Relaxed point defects in BiRbO2 (C2/c)

Each is one defect in a periodic cell, named by the atoms that it adds and removes. Nearby atoms may have rearranged, and its site needn't be the most stable one. Unless it was free, the lattice is the bulk crystal's, which may come from another functional.

Rb in place of one O atom (Bi12O23Rb13, charge +1), loosely relaxed in r2SCAN:
48
Lattice="3.3389 -8.5101 -4.9622 -3.3389 -8.5101 4.9622 -8.7921 -4.2551 -4.9885" pbc="T T T"
Bi -6.289 -12.084 -8.651
O -6.402 -12.511 -6.253
Bi -3.738 -8.931 -6.327
Rb -3.835 -14.034 -6.234
Rb 0.052 -9.667 -6.171
O -5.542 -7.895 -6.071
O -1.525 -12.302 -5.989
Bi -5.364 -16.538 -4.161
Rb -5.002 -11.024 -4.237
O -3.857 -8.585 -3.95
O -8.096 -4.957 -3.868
Rb -1.458 -7.205 -3.779
Bi -9.577 -12.032 -3.723
Bi -1.604 -11.91 -3.72
O -7.041 -9.251 -3.681
Bi -5.699 -7.64 -3.695
Rb -9.64 -7.502 -3.712
O -7.135 -17.538 -3.645
O -3.242 -13.251 -3.544
O 0.854 -9.137 -3.496
O -3.15 -4.7 -3.425
Rb -6.08 -13.593 -3.295
O -5.695 -15.941 -1.709
Bi -7.11 -9.772 -1.474
O -5.739 -8.175 -1.474
O -1.684 -12.16 -1.438
O -1.645 -3.634 -1.387
Rb 0.707 -14.072 -1.283
O -9.835 -12.278 -1.332
Bi 0.615 -9.384 -1.3
O -8.838 -8.589 -1.295
Rb 0.772 -5.42 -1.283
Bi -3.265 -13.514 -1.201
Rb -3.217 -9.573 -1.248
Bi -3.186 -5.061 -1.168
O -4.92 -12.196 -1.111
O -0.847 -7.917 -1.124
O -0.863 -16.597 -0.968
Rb -7.631 -13.839 -0.719
O -7.26 -9.512 0.916
O -3.339 -13.152 1.055
O -3.351 -4.72 1.11
Rb -0.918 -11.674 1.219
Bi -4.947 -11.818 1.292
Rb -4.871 -7.404 1.252
Rb -9.118 -11.657 1.367
O -2.504 -9.064 1.445
Bi -2.583 -9.417 3.7

Rb in place of one O atom (Bi12O23Rb13, charge +3), loosely relaxed in r2SCAN:
48
Lattice="3.3389 -8.5101 -4.9622 -3.3389 -8.5101 4.9622 -8.7921 -4.2551 -4.9885" pbc="T T T"
Bi -6.223 -12.003 -8.661
Bi -7.813 -13.88 -6.365
Bi -3.929 -9.119 -6.363
Rb -3.737 -14.023 -6.288
O -6.282 -12.499 -6.257
Rb 0.04 -9.746 -6.177
O -5.506 -16.434 -6.084
O -5.625 -7.93 -6.05
Rb -7.942 -18.168 -5.987
O -1.315 -12.403 -5.945
Rb -4.542 -11.466 -4.107
O -3.889 -8.802 -4.015
O -7.916 -4.738 -3.989
Rb -9.486 -7.534 -3.861
Bi -5.582 -16.013 -3.79
Bi -5.681 -7.764 -3.723
Rb -1.427 -7.445 -3.749
O -7.333 -17.132 -3.571
O -2.899 -13.454 -3.554
Bi -1.176 -12.297 -3.62
O -7.093 -9.319 -3.569
O -3.184 -4.722 -3.604
O 0.976 -9.181 -3.455
Rb -7.367 -12.035 -3.347
O -9.855 -12.163 -1.867
O -5.647 -16.301 -1.507
Bi -3.106 -5.181 -1.469
O -1.572 -3.752 -1.537
O -1.584 -12.376 -1.374
Rb -3.23 -9.75 -1.365
O -5.665 -8.109 -1.421
Bi -3.232 -13.689 -1.253
Rb 0.867 -5.493 -1.319
O -4.844 -12.318 -1.222
Bi -7.311 -9.364 -1.172
Rb -7.31 -14.107 -0.988
O -0.858 -16.538 -0.927
O -0.481 -8.335 -0.555
O -3.345 -13.3 1.005
Bi -4.886 -11.904 1.123
O -7.537 -9.06 1.077
Bi -1.74 -7.378 1.078
O -3.081 -5.352 1.148
Rb -1.057 -11.518 1.226
Rb -8.916 -11.601 1.309
Rb -5.243 -7.524 1.331
O -2.933 -9.031 1.388
Bi -2.599 -9.336 3.685

Rb in place of one O atom (Bi12O23Rb13, charge -1), loosely relaxed in r2SCAN:
48
Lattice="3.3389 -8.5101 -4.9622 -3.3389 -8.5101 4.9622 -8.7921 -4.2551 -4.9885" pbc="T T T"
Bi -6.109 -11.742 -8.646
O -5.483 -11.3 -6.546
Rb -7.86 -18.188 -6.369
Rb -3.468 -13.934 -6.405
Bi -3.94 -9.583 -6.19
O -1.379 -12.126 -6.148
Rb -8.006 -9.816 -6.141
O -5.475 -16.261 -6.019
Rb 0.217 -9.595 -6.043
O -5.487 -8.143 -6.005
Rb -6.399 -13.602 -5.507
Bi -2.036 -11.865 -3.939
O -0.212 -12.959 -3.819
Bi -9.535 -12.188 -3.84
O -4.048 -9.14 -3.777
Bi -5.564 -7.732 -3.776
Rb -9.536 -7.291 -3.756
O -7.924 -4.646 -3.847
Rb -1.601 -7.363 -3.667
O -7.141 -17.659 -3.488
Bi -5.586 -16.203 -3.47
O -3.494 -13.575 -3.477
O -7.221 -8.987 -3.526
Rb -5.629 -11.385 -3.406
O -3.117 -4.916 -3.4
O 1.215 -8.961 -3.262
Bi -0.256 -10.177 -2.077
O -1.935 -12.056 -1.541
O -5.558 -16.48 -1.35
O -9.657 -12.237 -1.407
O -5.675 -7.956 -1.401
Bi -3.281 -13.66 -1.258
O -1.568 -3.736 -1.325
Bi -11.224 -13.594 -1.212
Bi -7.345 -9.194 -1.184
O -0.665 -16.488 -1.083
Rb -7.336 -14.004 -1.116
O -0.987 -8.424 -1.111
O -4.968 -12.444 -0.959
Rb -3.514 -9.667 -1.006
Bi -3.176 -5.035 -1.043
O -7.29 -8.954 1.118
O -3.306 -13.329 1.159
Rb -8.811 -11.553 1.175
Bi -4.915 -12.031 1.327
Rb -0.885 -11.814 1.269
Rb -4.788 -7.335 1.295
O -2.386 -9.284 1.522

Rb in place of one O atom (Bi12O23Rb13, charge +2, atomic moments summing to 0.8 μB), loosely relaxed in r2SCAN:
48
Lattice="3.3389 -8.5101 -4.9622 -3.3389 -8.5101 4.9622 -8.7921 -4.2551 -4.9885" pbc="T T T"
Bi -6.174 -12.008 -8.709
Rb -7.89 -9.766 -6.301
Bi -3.89 -9.241 -6.301
Rb -7.858 -18.217 -6.16
Rb -3.795 -13.994 -6.237
Rb 0.127 -9.71 -6.203
O -5.487 -16.446 -6.072
O -6.348 -12.489 -6.149
O -5.559 -7.996 -6.043
O -1.443 -12.172 -5.935
Rb -4.749 -11.507 -3.97
O -3.883 -8.876 -3.968
Rb -9.474 -7.521 -3.904
O -7.96 -4.837 -3.896
Bi -5.618 -16.088 -3.773
Bi -5.64 -7.763 -3.724
Rb -1.455 -7.432 -3.687
O -7.275 -17.349 -3.569
Bi -1.292 -12.132 -3.629
O -7.071 -9.297 -3.553
O -3.212 -4.705 -3.641
O -2.934 -13.413 -3.528
O 1.014 -9.184 -3.5
Rb -7.651 -12.024 -3.313
O -5.627 -16.409 -1.489
O -9.659 -12.24 -1.478
Bi -3.341 -5.111 -1.455
O -1.63 -3.889 -1.521
O -1.562 -12.384 -1.352
Bi 0.948 -9.604 -1.426
O -5.649 -8.066 -1.413
Bi -11.221 -13.549 -1.314
Rb -3.267 -9.807 -1.315
Bi -3.194 -13.707 -1.229
O -4.812 -12.349 -1.161
Bi -7.272 -9.354 -1.168
Rb -7.24 -14.138 -1.026
O -0.733 -16.461 -0.929
O -0.592 -8.278 -0.889
Bi -1.876 -7.251 0.606
O -3.312 -13.344 1.035
O -3.159 -5.101 1.029
O -7.458 -9.02 1.08
Bi -4.871 -11.959 1.184
Rb -8.963 -11.577 1.248
Rb -0.986 -11.613 1.248
O -2.734 -8.978 1.421
Rb -5.164 -7.487 1.352

Rb in place of one Bi atom (Bi11O24Rb13, charge -2), loosely relaxed in r2SCAN:
48
Lattice="3.3389 -8.5101 -4.9622 -3.3389 -8.5101 4.9622 -8.7921 -4.2551 -4.9885" pbc="T T T"
Rb -6.275 -11.455 -8.704
Rb -3.995 -13.852 -6.241
O -6.416 -12.351 -6.236
Rb 0.225 -9.616 -6.189
O -1.431 -12.166 -6.058
Rb -7.967 -9.722 -6.144
Bi -3.939 -9.345 -6.132
O -5.553 -8.008 -6.052
O -5.547 -16.541 -6.044
O -7.519 -5.26 -4.073
O -3.998 -8.967 -3.93
Bi -5.671 -16.213 -3.749
O -8.072 -13.287 -3.743
Bi -1.501 -11.82 -3.75
Rb -5.681 -11.64 -3.691
Bi -5.642 -7.567 -3.745
Rb -1.492 -7.405 -3.722
Rb -9.628 -7.26 -3.744
O -7.225 -17.614 -3.563
O -3.151 -13.218 -3.554
O -7.187 -8.97 -3.534
O -3.098 -4.738 -3.541
O 0.401 -9.532 -3.395
O -9.736 -12.191 -1.459
O -5.698 -16.498 -1.447
Bi -3.181 -13.6 -1.353
O -1.581 -12.25 -1.435
O -5.684 -7.903 -1.431
O -1.559 -3.781 -1.417
Rb 0.851 -13.948 -1.325
Rb -3.172 -9.644 -1.333
Bi 0.79 -9.421 -1.285
Bi -7.234 -9.299 -1.251
Rb -7.312 -13.903 -1.185
Bi -11.255 -13.662 -1.222
Bi -3.217 -5.052 -1.246
O -0.738 -7.959 -1.062
O -4.772 -12.266 -1.047
O -3.287 -4.707 1.031
O -3.218 -13.375 1.054
O -7.343 -8.974 1.051
Rb -8.946 -11.646 1.198
Rb -0.84 -11.529 1.237
O -2.417 -9.044 1.234
Bi -0.852 -7.695 1.232
Rb -4.801 -7.368 1.203
Bi -4.771 -11.979 1.256
O -4.055 -8.088 3.738

Rb in place of one Bi atom (Bi11O24Rb13, charge -1, atomic moments summing to 0.8 μB), loosely relaxed in r2SCAN:
48
Lattice="3.3389 -8.5101 -4.9622 -3.3389 -8.5101 4.9622 -8.7921 -4.2551 -4.9885" pbc="T T T"
Rb -6.285 -11.381 -8.703
Rb -3.978 -13.855 -6.253
O -6.41 -12.322 -6.232
Rb 0.2 -9.617 -6.182
O -1.436 -12.189 -6.062
Rb -7.975 -9.688 -6.142
Bi -3.936 -9.36 -6.141
O -5.545 -16.525 -6.041
O -5.55 -8.017 -6.046
O -7.562 -5.258 -4.133
O -3.998 -8.991 -3.924
Rb -9.623 -15.834 -3.75
O -8.079 -13.294 -3.803
Bi -5.665 -16.224 -3.742
Bi -1.514 -11.842 -3.746
Rb -5.631 -11.618 -3.682
Bi -5.628 -7.599 -3.744
Rb -1.518 -7.402 -3.715
O -7.228 -17.622 -3.56
O -3.148 -13.242 -3.554
O -7.192 -8.984 -3.536
O -3.093 -4.751 -3.548
O 0.427 -9.534 -3.349
O -9.713 -12.179 -1.482
O -5.694 -16.516 -1.439
O -1.582 -12.249 -1.438
O -5.686 -7.935 -1.433
O -1.564 -3.771 -1.422
Rb 0.854 -13.908 -1.33
Bi -11.27 -13.591 -1.271
Bi -3.177 -13.61 -1.341
Rb -3.193 -9.657 -1.306
Bi -7.251 -9.314 -1.252
Rb -7.279 -13.923 -1.198
Bi 0.807 -9.386 -1.247
Bi -3.211 -5.063 -1.249
O -4.769 -12.278 -1.05
O -0.76 -7.968 -1.028
O -3.288 -4.718 1.028
O -3.214 -13.374 1.056
O -7.35 -8.994 1.053
Bi -4.778 -11.981 1.248
Rb -8.91 -11.637 1.201
Bi -0.836 -7.664 1.23
Rb -4.861 -7.34 1.181
Rb -0.84 -3.026 1.241
O -2.392 -9.052 1.321
O -4.066 -8.044 3.724

Bi in place of one O atom (Bi13O23Rb12, charge +1), loosely relaxed in r2SCAN:
48
Lattice="3.3389 -8.5101 -4.9622 -3.3389 -8.5101 4.9622 -8.7921 -4.2551 -4.9885" pbc="T T T"
Bi -7.516 -13.857 -6.818
O -6.142 -12.296 -6.714
Rb -3.792 -13.884 -6.308
Rb 0.144 -9.698 -6.29
Rb -7.905 -10.029 -6.178
Rb -8.023 -17.71 -6.127
Bi -3.806 -9.386 -6.129
O -5.478 -16.357 -6.03
O -1.432 -12.179 -5.949
O -5.522 -8.197 -5.947
O -7.984 -4.692 -4.199
Bi -8.358 -13.607 -4.018
Bi 2.631 -7.519 -3.979
Rb -9.324 -7.385 -4.03
O -3.933 -9.077 -3.822
O 0.97 -8.811 -3.804
Bi -5.576 -16.153 -3.661
Bi -1.562 -11.849 -3.66
Rb -5.436 -11.546 -3.731
Bi -5.587 -7.796 -3.679
O -3.152 -13.209 -3.596
Rb -1.559 -7.508 -3.554
O -7.15 -17.533 -3.457
O -7.188 -9.151 -3.541
O -3.236 -4.789 -3.432
O -1.767 -12.271 -1.365
O -9.934 -11.675 -1.394
O -5.665 -8.101 -1.422
O -1.526 -3.88 -1.441
O -5.654 -16.428 -1.333
Bi -3.327 -13.678 -1.319
O -0.888 -16.45 -1.207
Bi -7.331 -9.348 -1.2
O -4.942 -12.366 -1.053
Bi -3.227 -5.073 -1.136
Rb -3.175 -9.67 -1.049
O -0.42 -8.614 -0.978
Rb -7.273 -14.045 -0.95
O -3.466 -13.586 1.02
O -7.368 -9.042 1.062
O -3.218 -4.603 1.122
Rb -5.114 -7.215 1.181
Bi -4.896 -12.078 1.255
Rb -8.928 -11.57 1.278
O -2.624 -8.248 1.352
Rb -1.089 -12.335 1.455
Bi -1.034 -6.936 1.515
Bi -2.51 -9.079 3.478

Bi in place of one O atom (Bi13O23Rb12, charge +3), loosely relaxed in r2SCAN:
48
Lattice="3.3389 -8.5101 -4.9622 -3.3389 -8.5101 4.9622 -8.7921 -4.2551 -4.9885" pbc="T T T"
Rb 0.084 -9.693 -6.314
Rb -3.795 -13.952 -6.203
Bi -3.973 -9.184 -6.165
O -5.624 -16.657 -6.074
O -6.571 -13.062 -6.083
O -1.404 -12.281 -6.044
O -5.648 -7.941 -6.041
Bi -6.648 -13.473 -4.01
O -3.904 -8.501 -3.975
Bi -5.794 -16.389 -3.888
O -8.015 -4.868 -3.929
Bi -1.484 -11.925 -3.817
Bi 2.543 -7.791 -3.828
Rb -9.55 -7.479 -3.78
Rb -1.455 -7.231 -3.833
Bi -9.573 -12.068 -3.728
O 0.89 -9.121 -3.67
Bi -5.769 -7.556 -3.744
O -3.108 -13.223 -3.573
O -7.127 -9.169 -3.567
O -7.333 -17.728 -3.546
O -3.089 -4.68 -3.454
Rb -4.83 -10.965 -3.403
O -5.776 -16.315 -1.667
Bi 0.38 -9.759 -1.713
O -9.647 -12.372 -1.472
O -1.65 -12.055 -1.459
O -5.745 -8.003 -1.475
O -1.504 -3.752 -1.406
Rb 0.754 -14.006 -1.317
Bi -11.27 -13.694 -1.266
Bi -3.18 -13.5 -1.265
Bi -7.267 -9.42 -1.299
Rb 0.826 -5.535 -1.252
Bi -3.117 -5.097 -1.239
Rb -3.287 -9.401 -1.122
O -0.764 -8.158 -1.071
O -0.727 -16.52 -0.995
O -4.841 -12.238 -1.016
Rb -7.258 -13.945 -0.851
O -3.257 -13.282 1.048
O -7.398 -8.97 1.008
O -3.23 -4.753 1.064
Bi -4.802 -11.887 1.293
Rb -0.95 -11.766 1.257
Rb -8.936 -11.653 1.269
Rb -4.963 -7.307 1.259
O -2.462 -9.002 1.455

Bi in place of one O atom (Bi13O23Rb12, charge -1), loosely relaxed in r2SCAN:
48
Lattice="3.3389 -8.5101 -4.9622 -3.3389 -8.5101 4.9622 -8.7921 -4.2551 -4.9885" pbc="T T T"
O -6.433 -12.223 -6.793
Rb -7.881 -18.18 -6.27
Rb 0.149 -9.714 -6.285
Rb -4.097 -13.872 -6.177
Rb -7.956 -9.805 -6.184
Bi -3.877 -9.341 -6.138
O -5.487 -16.659 -6.033
O -5.517 -8.041 -5.979
O -1.466 -12.258 -5.946
Bi -7.3 -13.809 -3.978
O 0.768 -8.536 -3.958
O -8.103 -4.772 -4.017
Bi 2.562 -7.497 -3.948
O -3.931 -8.821 -3.845
Bi -5.475 -16.372 -3.708
Bi -1.534 -11.906 -3.673
Bi -5.663 -7.657 -3.68
Rb -9.516 -7.383 -3.721
Rb -1.632 -7.202 -3.734
Rb -5.195 -11.293 -3.595
O -7.176 -9.079 -3.588
O -7.087 -17.729 -3.46
O -3.116 -13.286 -3.528
O -3.127 -4.61 -3.383
Bi 0.675 -9.317 -1.812
O -5.621 -16.53 -1.382
O -9.697 -12.283 -1.441
O -1.631 -12.313 -1.393
O -5.687 -8.082 -1.44
Bi -7.242 -9.504 -1.259
O -1.528 -3.724 -1.333
Bi -3.272 -13.614 -1.244
Rb -3.172 -9.639 -1.214
O -0.843 -7.988 -1.178
Bi -3.154 -5.044 -1.152
O -4.803 -12.19 -0.978
Rb -7.294 -13.994 -0.782
O -7.226 -9.334 0.98
O -3.338 -13.349 1.086
O -3.221 -4.656 1.116
Bi -0.853 -7.765 1.214
Rb -4.874 -7.351 1.169
Rb -0.939 -11.964 1.325
Bi -4.799 -11.872 1.326
Rb -8.984 -11.706 1.295
O -2.461 -9.141 1.389
Bi -2.49 -9.397 3.677
O -4.042 -8.014 3.713

Bi in place of one O atom (Bi13O23Rb12, charge +2, atomic moments summing to 0.8 μB), loosely relaxed in r2SCAN:
48
Lattice="3.3389 -8.5101 -4.9622 -3.3389 -8.5101 4.9622 -8.7921 -4.2551 -4.9885" pbc="T T T"
Rb 0.092 -9.736 -6.309
Rb -3.917 -13.958 -6.17
Rb -7.912 -9.802 -6.231
Bi -3.93 -9.204 -6.175
O -5.562 -16.683 -6.083
O -6.706 -12.85 -6.092
O -1.421 -12.331 -6.028
O -5.561 -7.894 -6.045
Bi -7.01 -13.365 -4.026
O -3.901 -8.594 -3.923
Bi 2.538 -7.722 -3.867
O -8.045 -4.828 -3.916
Bi -5.602 -16.365 -3.826
Bi -1.481 -11.963 -3.801
Rb -9.537 -7.451 -3.759
Rb -1.492 -7.211 -3.841
O 0.876 -9.027 -3.72
Bi -5.714 -7.564 -3.727
O -7.111 -9.129 -3.609
O -7.224 -17.665 -3.516
O -3.09 -13.274 -3.547
Rb -4.885 -11.08 -3.496
O -3.072 -4.694 -3.449
Bi 0.315 -9.644 -1.752
O -5.66 -16.413 -1.531
O -9.666 -12.332 -1.51
O -5.747 -7.99 -1.465
O -1.611 -12.107 -1.448
O -1.501 -3.789 -1.379
Rb 0.817 -13.938 -1.263
Bi -11.26 -13.667 -1.286
Bi -7.246 -9.452 -1.317
Bi -3.156 -13.527 -1.238
Rb -3.349 -9.501 -1.152
O -0.91 -8.079 -1.151
Bi -3.117 -5.131 -1.229
O -0.711 -16.482 -1.03
O -4.783 -12.226 -0.996
Rb -7.204 -13.946 -0.87
O -7.313 -9.169 0.983
O -3.22 -13.29 1.075
O -3.217 -4.777 1.075
Bi -0.951 -7.712 1.192
Rb -4.966 -7.344 1.247
Bi -4.777 -11.905 1.321
Rb -0.9 -11.764 1.263
Rb -8.936 -11.672 1.27
O -2.512 -9.079 1.445

Bi in place of one Rb atom (Bi13O24Rb11, charge +2), loosely relaxed in r2SCAN:
48
Lattice="3.3389 -8.5101 -4.9622 -3.3389 -8.5101 4.9622 -8.7921 -4.2551 -4.9885" pbc="T T T"
Bi -6.288 -11.949 -8.707
O -6.42 -12.346 -6.413
Bi -4.139 -9.205 -6.426
O -5.751 -7.819 -6.358
Rb -7.843 -18.302 -6.284
Rb 0.061 -9.568 -6.274
O -5.542 -16.442 -6.079
Rb -3.874 -13.829 -6.128
O -1.4 -12.211 -5.953
O -4.176 -8.964 -4.175
O -8.212 -13.863 -3.949
Bi -5.663 -16.004 -3.829
Bi -5.762 -7.659 -3.757
Rb -1.631 -7.405 -3.816
O -7.991 -4.764 -3.826
O -7.507 -17.085 -3.747
Bi -1.356 -11.904 -3.744
Rb -5.57 -11.645 -3.719
Rb -9.622 -7.4 -3.745
O -7.247 -9.094 -3.573
O 0.866 -9.009 -3.637
O -2.994 -4.704 -3.52
O -2.95 -13.19 -3.307
O -5.809 -16.469 -1.585
O -9.699 -12.451 -1.456
O -5.706 -7.929 -1.524
Rb -3.282 -9.633 -1.402
Bi 0.815 -9.501 -1.447
O -1.567 -3.672 -1.391
Bi -3.125 -5.059 -1.271
Rb -7.154 -13.868 -1.189
Bi -7.306 -9.299 -1.228
Rb 0.727 -5.543 -1.194
Bi -11.281 -13.764 -1.055
Bi -2.996 -13.449 -1.066
O -1.381 -12.058 -1.098
O -0.78 -8.195 -1.084
O -0.698 -16.604 -1.043
O -4.658 -12.196 -0.935
O -7.456 -8.935 1.017
O -3.207 -4.828 1.07
O -2.963 -12.823 1.227
Bi -0.854 -11.583 1.23
Bi -0.859 -8.074 1.225
Bi -4.809 -11.746 1.325
Rb -8.871 -11.616 1.251
Rb -4.88 -7.368 1.252
O -2.275 -9.636 1.407
